Relaxed structures: Pm-3m KMgF3(100) on I-42m Cu2CdSnS4(001)

2 cells of KMgF3(100) on 1 of Cu2CdSnS4(001), with [01-1] along [100]; the film is strained by −0.5% and −0.5% in the plane and +0.5% along its normal. The learned potential PET-MAD placed the film on the substrate, for up to three pairs of terminations. DFT then relaxed up to 6 Å on each side of the interface, with the rest of the substrate held and the rest of the film rigid, and the same atoms of each slab alone.

The interface (5 Cd, 10 Cu, 30 F, 10 K, 10 Mg, 20 S and 5 Sn atoms), relaxed in r2SCAN+rVV10:
90
Lattice="5.559 0 0 0 5.559 0 0 0 60.48" pbc="T T F"
Cu 0.001 2.786 7.53
S 4.006 1.345 7.61
S 1.565 4.215 7.609
Cd 0.002 0 9.115
Sn 2.784 2.78 9.144
S 1.438 1.434 10.672
S 4.131 4.121 10.671
Cu 0.003 2.775 11.846
Cu 2.784 5.553 11.843
S 4.217 1.342 13.043
S 1.342 4.217 13.043
Sn 0 0 14.563
Cd 2.78 2.78 14.563
S 1.342 1.342 16.083
S 4.217 4.217 16.083
Cu 2.78 0 17.277
Cu 0 2.78 17.277
S 4.122 1.437 18.472
S 1.437 4.122 18.472
Cd 0 0 19.991
Sn 2.78 2.78 19.991
S 1.437 1.437 21.511
S 4.122 4.122 21.511
Cu 2.78 0 22.705
Cu 0 2.78 22.705
S 4.217 1.342 23.9
S 1.342 4.217 23.9
Sn 0 0 25.42
Cd 2.78 2.78 25.42
S 1.342 1.342 26.939
S 4.217 4.217 26.939
Cu 2.78 0 28.127
Cu 0.001 2.78 28.124
S 4.113 1.451 29.305
S 1.445 4.111 29.306
Cd 5.558 0.003 30.799
Sn 2.779 2.781 30.851
S 1.542 1.309 32.33
S 4.026 4.245 32.329
Cu 0.004 2.776 32.679
F 0.005 2.78 34.917
F 0.005 0 34.999
Mg 1.423 1.369 35.112
F 2.784 2.78 35.089
Mg 4.146 4.191 35.111
F 2.785 0 35.156
K 4.174 1.389 37.026
K 1.397 4.172 37.027
F 1.342 1.417 37.063
F 4.228 4.143 37.063
F 0.005 0.001 39.05
F 2.787 2.779 39.036
F 2.785 5.558 39.02
Mg 1.392 1.392 39.053
F 0.008 2.781 39.066
Mg 4.18 4.168 39.053
F 1.396 1.39 41.039
K 4.176 1.39 41.039
K 1.396 4.17 41.039
F 4.176 4.17 41.039
F 0.007 0.001 43.024
F 2.786 0.001 43.024
Mg 1.396 1.39 43.024
F 0.007 2.78 43.024
F 2.786 2.78 43.024
Mg 4.176 4.17 43.024
F 1.396 1.39 45.008
K 4.176 1.39 45.008
K 1.396 4.17 45.008
F 4.176 4.17 45.008
F 0.007 0.001 46.993
F 2.786 0.001 46.993
Mg 1.396 1.39 46.993
F 0.007 2.78 46.993
F 2.786 2.78 46.993
Mg 4.176 4.17 46.993
F 1.395 1.391 48.983
K 4.173 1.389 48.973
K 1.394 4.168 48.973
F 4.175 4.171 48.983
F 0.006 0.001 50.965
F 2.785 0.002 50.966
Mg 1.395 1.391 50.981
F 0.006 2.781 50.966
F 2.786 2.78 50.965
Mg 4.174 4.171 50.981
K 4.176 1.393 52.896
K 1.397 4.172 52.896
F 1.394 1.392 52.966
F 4.173 4.171 52.966

The strained slab of Pm-3m KMgF3(100) alone (30 F, 10 K and 10 Mg atoms), relaxed in r2SCAN+rVV10:
50
Lattice="5.559 0 0 0 5.559 0 0 0 32" pbc="T T F"
F 0.007 0.003 7.027
F 2.787 0.001 7.024
F 0.007 2.781 7.024
F 2.786 2.783 7.027
Mg 1.398 1.392 7.137
Mg 4.178 4.172 7.137
K 4.178 1.393 9.024
K 1.399 4.172 9.024
F 1.397 1.392 9.079
F 4.177 4.171 9.079
F 0.008 0.001 11.056
F 2.788 0 11.055
Mg 1.399 1.391 11.063
F 0.008 2.78 11.055
F 2.788 2.781 11.056
Mg 4.179 4.17 11.063
F 1.399 1.391 13.049
K 4.178 1.391 13.049
K 1.399 4.17 13.049
F 4.178 4.17 13.049
F 0.009 0.001 15.033
F 2.788 0.001 15.033
Mg 1.399 1.391 15.033
F 0.009 2.78 15.033
F 2.788 2.78 15.033
Mg 4.178 4.17 15.033
F 1.399 1.391 17.018
K 4.178 1.391 17.018
K 1.399 4.17 17.018
F 4.178 4.17 17.018
F 0.009 0.001 19.002
F 2.788 0.001 19.002
Mg 1.399 1.391 19.002
F 0.009 2.78 19.002
F 2.788 2.78 19.002
Mg 4.178 4.17 19.002
F 1.397 1.392 20.993
K 4.176 1.389 20.983
K 1.396 4.169 20.983
F 4.177 4.171 20.993
F 0.008 0.001 22.975
F 2.788 0.003 22.976
Mg 1.397 1.392 22.991
F 0.008 2.782 22.976
F 2.788 2.78 22.975
Mg 4.176 4.171 22.991
K 4.178 1.393 24.906
K 1.399 4.173 24.906
F 1.396 1.392 24.976
F 4.176 4.172 24.976

The interface (5 Cd, 10 Cu, 30 F, 10 K, 10 Mg, 20 S and 5 Sn atoms), relaxed in r2SCAN+rVV10:
90
Lattice="5.559 0 0 0 5.559 0 0 0 60.48" pbc="T T F"
Cu 0.001 2.786 7.481
S 4.006 1.345 7.56
S 1.565 4.215 7.56
Cd 0.002 0 9.066
Sn 2.784 2.78 9.095
S 1.438 1.434 10.622
S 4.131 4.121 10.622
Cu 0.003 2.775 11.797
Cu 2.784 5.553 11.794
S 4.217 1.342 12.994
S 1.342 4.217 12.994
Sn 0 0 14.514
Cd 2.78 2.78 14.514
S 1.342 1.342 16.033
S 4.217 4.217 16.033
Cu 2.78 0 17.228
Cu 0 2.78 17.228
S 4.122 1.437 18.422
S 1.437 4.122 18.422
Cd 0 0 19.942
Sn 2.78 2.78 19.942
S 1.437 1.437 21.462
S 4.122 4.122 21.462
Cu 2.78 0 22.656
Cu 0 2.78 22.656
S 4.217 1.342 23.851
S 1.342 4.217 23.851
Sn 0 0 25.37
Cd 2.78 2.78 25.37
S 1.342 1.342 26.89
S 4.217 4.217 26.89
Cu 5.556 2.776 28.075
Cu 2.776 5.556 28.078
S 4.126 1.431 29.261
S 1.424 4.125 29.261
Sn 2.77 2.773 30.767
Cd 5.547 5.551 30.802
S 1.546 1.344 32.31
S 3.999 4.193 32.313
Cu 5.545 2.76 32.771
F 5.517 2.734 35.005
K 2.74 2.738 35.106
F 2.73 5.511 35.105
K 5.516 5.516 35.109
Mg 5.514 2.732 37.048
Mg 2.733 5.512 37.038
F 1.337 1.348 37.059
F 4.131 1.349 37.054
F 1.337 4.116 37.057
F 4.132 4.117 37.057
K 2.733 2.732 39.044
F 5.512 2.731 39.044
F 2.734 5.511 39.038
K 5.513 5.511 39.044
F 1.343 1.341 41.031
F 4.123 1.341 41.031
Mg 5.513 2.731 41.031
F 1.343 4.121 41.031
F 4.123 4.121 41.031
Mg 2.733 5.511 41.031
K 2.733 2.731 43.016
F 5.513 2.731 43.016
F 2.733 5.511 43.016
K 5.513 5.511 43.016
F 1.343 1.341 45
F 4.123 1.341 45
Mg 5.513 2.731 45
F 1.343 4.121 45
F 4.123 4.121 45
Mg 2.733 5.511 45
K 2.733 2.731 46.984
F 5.513 2.731 46.984
F 2.733 5.511 46.984
K 5.513 5.511 46.984
F 1.343 1.34 48.979
F 4.122 1.342 48.977
Mg 5.514 2.731 48.969
F 1.343 4.122 48.977
F 4.122 4.119 48.979
Mg 2.735 5.511 48.969
K 2.732 2.732 51.012
F 5.511 2.732 50.955
F 2.732 5.511 50.955
K 5.512 5.512 51.012
Mg 5.51 2.732 52.898
Mg 2.731 5.511 52.898
F 1.34 1.342 53.013
F 4.119 1.342 53.011
F 1.34 4.122 53.011
F 4.12 4.121 53.013

The strained slab of Pm-3m KMgF3(100) alone (30 F, 10 K and 10 Mg atoms), relaxed in r2SCAN+rVV10:
50
Lattice="5.559 0 0 0 5.559 0 0 0 32" pbc="T T F"
F 5.509 2.727 7.023
F 2.729 5.507 7.023
K 2.727 2.729 7.092
K 5.508 5.506 7.093
F 1.339 1.337 9.024
F 4.119 1.337 9.024
Mg 5.509 2.727 9.001
F 1.34 4.117 9.023
F 4.119 4.117 9.023
Mg 2.73 5.506 9.001
K 2.729 2.726 11.015
F 5.509 2.727 11.003
F 2.73 5.506 11.004
K 5.51 5.506 11.012
F 1.34 1.336 12.996
F 4.12 1.336 12.996
Mg 5.51 2.726 12.996
F 1.34 4.116 12.996
F 4.12 4.116 12.996
Mg 2.73 5.505 12.996
K 2.73 2.726 14.98
F 5.51 2.726 14.98
F 2.73 5.505 14.98
K 5.51 5.505 14.98
F 1.34 1.336 16.964
F 4.12 1.336 16.964
Mg 5.51 2.726 16.964
F 1.34 4.116 16.964
F 4.12 4.116 16.964
Mg 2.73 5.505 16.964
K 2.73 2.726 18.949
F 5.51 2.726 18.949
F 2.73 5.505 18.949
K 5.51 5.505 18.949
F 1.34 1.335 20.943
F 4.119 1.337 20.942
Mg 5.511 2.726 20.933
F 1.34 4.116 20.942
F 4.119 4.114 20.943
Mg 2.732 5.506 20.933
F 5.508 2.727 22.92
F 2.729 5.506 22.92
K 2.729 2.727 22.977
K 5.509 5.506 22.977
Mg 5.507 2.727 24.862
Mg 2.728 5.506 24.862
F 1.337 1.336 24.977
F 4.116 1.337 24.976
F 1.337 4.116 24.976
F 4.117 4.116 24.977
